Relaxed structures: I41/amd MoB(001) on Cmcm HfSi2(010)

5 cells of MoB(001) on 4 of HfSi2(010), with [120] along [001]; the film is strained by +4.8% and +4.5% in the plane and −2.8% along its normal. The learned potential PET-MAD placed the film on the substrate, for up to three pairs of terminations. DFT then relaxed up to 6 Å on each side of the interface, with the rest of the substrate held and the rest of the film rigid, and the same atoms of each slab alone.

The interface (30 B, 16 Hf, 30 Mo and 32 Si atoms), relaxed in r2SCAN+rVV10:
108
Lattice="7.2765 0 0 0 7.299 0 0 0 38.4" pbc="T T F"
Si 2.729 0.003 6.59
Si 6.367 0.003 6.59
Si 0.906 1.823 6.582
Si 4.544 1.823 6.582
Si 2.729 3.653 6.59
Si 6.367 3.653 6.59
Si 0.906 5.472 6.582
Si 4.544 5.472 6.582
Hf 2.728 1.822 8.736
Hf 6.366 1.822 8.736
Hf 2.728 5.472 8.736
Hf 6.366 5.472 8.736
Si 0.909 3.647 9.396
Si 4.547 3.647 9.396
Si 0.909 7.297 9.396
Si 4.547 7.297 9.396
Si 2.729 0 10.974
Si 6.367 0 10.974
Si 2.729 3.65 10.974
Si 6.367 3.65 10.974
Hf 0.91 1.825 11.732
Hf 4.548 1.825 11.732
Hf 0.91 5.474 11.732
Hf 4.548 5.474 11.732
Si 0.91 0 13.832
Si 4.548 0 13.832
Si 2.729 1.825 13.834
Si 6.367 1.825 13.834
Si 0.91 3.65 13.832
Si 4.548 3.65 13.832
Si 2.729 5.474 13.834
Si 6.367 5.474 13.834
Hf 2.719 0.07 15.925
Hf 2.738 3.579 15.925
Hf 6.357 3.746 15.95
Hf 6.377 7.202 15.95
Si 0.734 1.839 16.811
Si 4.724 1.81 16.811
Si 1.071 5.462 16.881
Si 4.386 5.486 16.882
Si 2.729 1.825 18.047
Si 6.367 5.474 18.239
Hf 4.5 0.029 18.915
Hf 0.926 0.058 18.909
Hf 0.959 3.62 18.915
Hf 4.531 3.592 18.909
Si 6.367 1.825 19.522
Si 2.729 5.475 19.504
B 2.728 1.826 20.614
B 7.074 0.392 21.049
B 5.658 3.259 21.049
B 1.293 4.769 21.036
B 4.163 6.181 21.036
Mo 6.366 5.475 21.249
Mo 4.859 1.147 21.502
Mo 0.598 2.504 21.502
Mo 3.404 3.969 21.491
Mo 2.053 6.98 21.491
Mo 7.106 0.344 23.284
Mo 2.728 1.826 23.259
Mo 5.626 3.307 23.284
Mo 1.254 4.74 23.281
Mo 4.202 6.21 23.281
B 4.917 1.105 23.925
B 0.54 2.547 23.925
B 3.445 4.024 23.922
B 6.366 5.475 23.886
B 2.011 6.926 23.922
B 2.728 5.475 24.948
B 1.272 1.095 24.956
B 4.184 2.557 24.956
B 7.087 4.019 24.964
B 5.645 6.931 24.964
Mo 3.455 0.369 25.624
Mo 6.366 1.825 25.633
Mo 2.001 3.282 25.625
Mo 4.908 4.748 25.629
Mo 0.548 6.202 25.629
Mo 1.273 1.096 27.374
Mo 4.183 2.556 27.374
Mo 7.094 4.016 27.374
Mo 2.728 5.476 27.374
Mo 5.638 6.935 27.374
B 3.455 0.364 28.031
B 6.366 1.824 28.031
B 2 3.284 28.031
B 4.911 4.744 28.031
B 0.545 6.204 28.031
B 4.912 1.094 29.131
B 0.546 2.554 29.131
B 3.457 4.014 29.131
B 6.367 5.474 29.131
B 2.002 6.934 29.131
Mo 7.096 0.364 29.697
Mo 2.73 1.824 29.697
Mo 5.641 3.284 29.697
Mo 1.275 4.744 29.697
Mo 4.186 6.204 29.697
Mo 4.915 1.097 31.564
Mo 0.549 2.556 31.564
Mo 3.459 4.016 31.564
Mo 6.37 5.476 31.564
Mo 2.004 6.936 31.564
B 7.098 0.369 31.884
B 2.732 1.829 31.884
B 5.643 3.289 31.884
B 1.277 4.748 31.884
B 4.188 6.208 31.884

The strained slab of I41/amd MoB(001) alone (30 B and 30 Mo atoms), relaxed in r2SCAN+rVV10:
60
Lattice="7.2765 0 0 0 7.299 0 0 0 24" pbc="T T F"
B 7.094 0.367 6.584
B 2.728 1.827 6.584
B 5.638 3.287 6.584
B 1.273 4.747 6.584
B 4.183 6.207 6.584
Mo 4.911 1.097 6.959
Mo 0.545 2.557 6.959
Mo 3.456 4.017 6.959
Mo 6.366 5.477 6.959
Mo 2 6.936 6.959
Mo 7.094 0.367 8.793
Mo 2.728 1.827 8.793
Mo 5.638 3.287 8.793
Mo 1.272 4.746 8.793
Mo 4.183 6.206 8.793
B 4.911 1.097 9.391
B 0.545 2.557 9.391
B 3.455 4.017 9.391
B 6.366 5.476 9.391
B 2 6.936 9.391
B 1.272 1.097 10.462
B 4.183 2.557 10.462
B 7.094 4.017 10.462
B 2.728 5.476 10.462
B 5.638 6.936 10.462
Mo 3.455 0.367 11.123
Mo 6.366 1.827 11.123
Mo 2 3.287 11.123
Mo 4.911 4.746 11.123
Mo 0.545 6.206 11.123
Mo 1.272 1.097 12.869
Mo 4.183 2.557 12.869
Mo 7.094 4.017 12.869
Mo 2.728 5.477 12.869
Mo 5.638 6.937 12.869
B 3.455 0.366 13.525
B 6.366 1.825 13.525
B 2 3.285 13.525
B 4.911 4.745 13.525
B 0.545 6.205 13.525
B 4.912 1.096 14.625
B 0.546 2.555 14.625
B 3.457 4.015 14.625
B 6.367 5.475 14.625
B 2.002 6.935 14.625
Mo 7.096 0.366 15.191
Mo 2.73 1.825 15.191
Mo 5.641 3.285 15.191
Mo 1.275 4.745 15.191
Mo 4.186 6.205 15.191
Mo 4.915 1.098 17.058
Mo 0.549 2.558 17.058
Mo 3.459 4.017 17.058
Mo 6.37 5.477 17.058
Mo 2.004 6.937 17.058
B 7.098 0.37 17.378
B 2.732 1.83 17.378
B 5.643 3.29 17.378
B 1.277 4.75 17.378
B 4.188 6.21 17.378

The interface (30 B, 16 Hf, 30 Mo and 32 Si atoms), relaxed in r2SCAN+rVV10:
108
Lattice="7.2765 0 0 0 7.299 0 0 0 38.4" pbc="T T F"
Si 2.727 1.825 6.554
Si 6.366 1.825 6.554
Si 2.727 5.474 6.554
Si 6.366 5.474 6.554
Hf 0.907 0 7.258
Hf 4.545 0 7.258
Hf 0.907 3.649 7.258
Hf 4.545 3.649 7.258
Si 2.725 0.003 9.331
Si 6.363 0.003 9.331
Si 0.908 1.827 9.325
Si 4.546 1.827 9.325
Si 2.725 3.652 9.331
Si 6.363 3.652 9.331
Si 0.908 5.477 9.325
Si 4.546 5.477 9.325
Hf 2.729 1.825 11.441
Hf 6.367 1.825 11.441
Hf 2.729 5.474 11.441
Hf 6.367 5.474 11.441
Si 0.91 0 12.199
Si 4.548 0 12.199
Si 0.91 3.65 12.199
Si 4.548 3.65 12.199
Si 2.729 0 13.752
Si 6.367 0 13.752
Si 2.729 3.65 13.752
Si 6.367 3.65 13.752
Hf 0.91 1.825 14.51
Hf 4.548 1.825 14.51
Hf 0.91 5.474 14.51
Hf 4.548 5.474 14.51
Si 0.909 0.001 16.625
Si 2.74 1.829 16.598
Si 0.909 3.651 16.639
Si 4.548 3.651 16.625
Si 6.356 5.474 16.598
Si 4.548 0.001 16.662
Si 6.366 1.831 16.663
Si 2.729 5.472 16.663
Hf 2.789 3.463 18.729
Hf 6.306 3.842 18.729
Hf 2.666 0.162 18.751
Hf 6.429 7.143 18.751
Si 0.694 1.899 19.492
Si 1.125 5.407 19.49
Si 4.866 1.817 19.586
Si 4.229 5.489 19.586
B 4.548 3.654 20.854
B 5.952 0.668 21.099
B 3.144 6.641 21.099
B 1.667 2.264 21.195
B 0.153 5.045 21.195
Mo 0.91 0.005 21.475
Mo 6.737 2.873 21.611
Mo 2.359 4.436 21.611
Mo 3.733 1.464 21.675
Mo 5.363 5.844 21.675
Mo 5.975 0.753 23.401
Mo 1.624 2.219 23.43
Mo 4.548 3.655 23.392
Mo 0.195 5.091 23.43
Mo 3.121 6.557 23.401
B 0.91 0.005 24.033
B 3.809 1.464 24.073
B 6.724 2.927 24.066
B 2.372 4.383 24.066
B 5.287 5.846 24.073
B 4.548 0.005 25.096
B 0.174 1.454 25.091
B 3.096 2.932 25.099
B 5.999 4.377 25.099
B 1.645 5.856 25.092
Mo 2.365 0.737 25.753
Mo 5.267 2.188 25.762
Mo 0.91 3.655 25.774
Mo 3.828 5.121 25.762
Mo 6.731 6.573 25.753
Mo 4.548 0.006 27.514
Mo 0.182 1.466 27.514
Mo 3.093 2.925 27.514
Mo 6.003 4.385 27.514
Mo 1.637 5.845 27.514
B 2.365 0.734 28.171
B 5.275 2.194 28.171
B 0.909 3.653 28.171
B 3.82 5.113 28.171
B 6.731 6.573 28.171
B 0.911 0.004 29.27
B 3.822 1.464 29.27
B 6.732 2.924 29.27
B 2.366 4.383 29.27
B 5.277 5.843 29.27
Mo 6.005 0.734 29.837
Mo 1.64 2.194 29.837
Mo 4.55 3.654 29.837
Mo 0.184 5.113 29.837
Mo 3.095 6.573 29.837
Mo 0.913 0.006 31.704
Mo 3.824 1.466 31.704
Mo 6.735 2.926 31.704
Mo 2.369 4.386 31.704
Mo 5.279 5.845 31.704
B 6.008 0.739 32.024
B 1.642 2.198 32.024
B 4.552 3.658 32.024
B 0.187 5.118 32.024
B 3.097 6.578 32.024

The interface (30 B, 16 Hf, 30 Mo and 32 Si atoms), relaxed in r2SCAN+rVV10:
108
Lattice="7.2765 0 0 0 7.299 0 0 0 38.4" pbc="T T F"
Hf 2.725 3.647 6.816
Hf 6.364 3.647 6.816
Hf 2.725 7.297 6.816
Hf 6.364 7.297 6.816
Si 0.906 1.823 7.022
Si 4.545 1.823 7.022
Si 0.906 5.472 7.022
Si 4.545 5.472 7.022
Si 2.728 1.821 8.809
Si 6.366 1.821 8.809
Si 2.728 5.471 8.809
Si 6.366 5.471 8.809
Hf 0.909 3.647 9.653
Hf 4.547 3.647 9.653
Hf 0.909 7.296 9.653
Hf 4.547 7.296 9.653
Si 2.729 0 11.727
Si 6.367 0 11.727
Si 0.91 1.825 11.725
Si 4.548 1.825 11.725
Si 2.729 3.65 11.727
Si 6.367 3.65 11.727
Si 0.91 5.474 11.725
Si 4.548 5.474 11.725
Hf 2.729 1.825 13.827
Hf 6.367 1.825 13.827
Hf 2.729 5.474 13.827
Hf 6.367 5.474 13.827
Si 0.909 0.001 14.548
Si 4.547 3.649 14.543
Si 4.548 0 14.569
Si 0.909 3.649 14.557
Si 2.724 0.012 16.112
Si 2.728 3.634 16.107
Si 6.367 3.67 16.108
Si 6.372 7.293 16.116
Hf 0.909 1.845 16.903
Hf 4.579 1.832 16.887
Hf 0.91 5.463 16.897
Hf 4.515 5.47 16.884
Si 4.549 0.002 18.834
Si 2.755 1.802 18.946
Si 0.905 3.658 18.932
Si 6.341 5.503 18.943
Si 6.378 1.761 18.993
Si 2.725 5.546 18.988
Si 4.544 3.645 19.194
Si 0.916 0 19.265
B 2.363 0.764 20.78
B 6.752 6.514 20.782
B 5.313 2.163 20.863
B 0.927 3.63 20.917
B 3.796 5.098 20.856
Mo 3.151 2.859 21.29
Mo 5.967 4.405 21.274
Mo 0.11 1.389 21.353
Mo 1.731 5.861 21.351
Mo 4.555 7.281 21.356
Mo 2.395 0.708 23.108
Mo 5.288 2.178 23.14
Mo 0.917 3.64 23.123
Mo 3.829 5.094 23.139
Mo 6.716 6.548 23.105
B 0.185 1.448 23.782
B 3.103 2.899 23.773
B 6.011 4.365 23.772
B 1.655 5.812 23.782
B 4.559 7.283 23.796
B 3.825 1.445 24.815
B 6.743 2.904 24.812
B 2.373 4.362 24.811
B 5.288 5.821 24.818
B 0.916 7.282 24.805
Mo 6.013 0.711 25.479
Mo 1.647 2.173 25.477
Mo 4.556 3.633 25.483
Mo 0.19 5.093 25.479
Mo 3.101 6.553 25.479
Mo 3.829 1.444 27.232
Mo 6.74 2.903 27.232
Mo 2.374 4.363 27.232
Mo 5.284 5.823 27.232
Mo 0.918 7.283 27.232
B 6.012 0.712 27.889
B 1.646 2.172 27.889
B 4.556 3.631 27.889
B 0.191 5.091 27.889
B 3.101 6.551 27.889
B 0.192 1.442 28.988
B 3.103 2.902 28.988
B 6.013 4.361 28.988
B 1.647 5.821 28.988
B 4.558 7.281 28.988
Mo 2.376 0.712 29.554
Mo 5.287 2.172 29.554
Mo 0.921 3.631 29.554
Mo 3.831 5.091 29.554
Mo 6.742 6.551 29.554
Mo 0.195 1.444 31.422
Mo 3.105 2.904 31.422
Mo 6.016 4.364 31.422
Mo 1.65 5.823 31.422
Mo 4.561 7.283 31.422
B 2.378 0.716 31.742
B 5.289 2.176 31.742
B 0.923 3.636 31.742
B 3.834 5.096 31.742
B 6.744 6.556 31.742
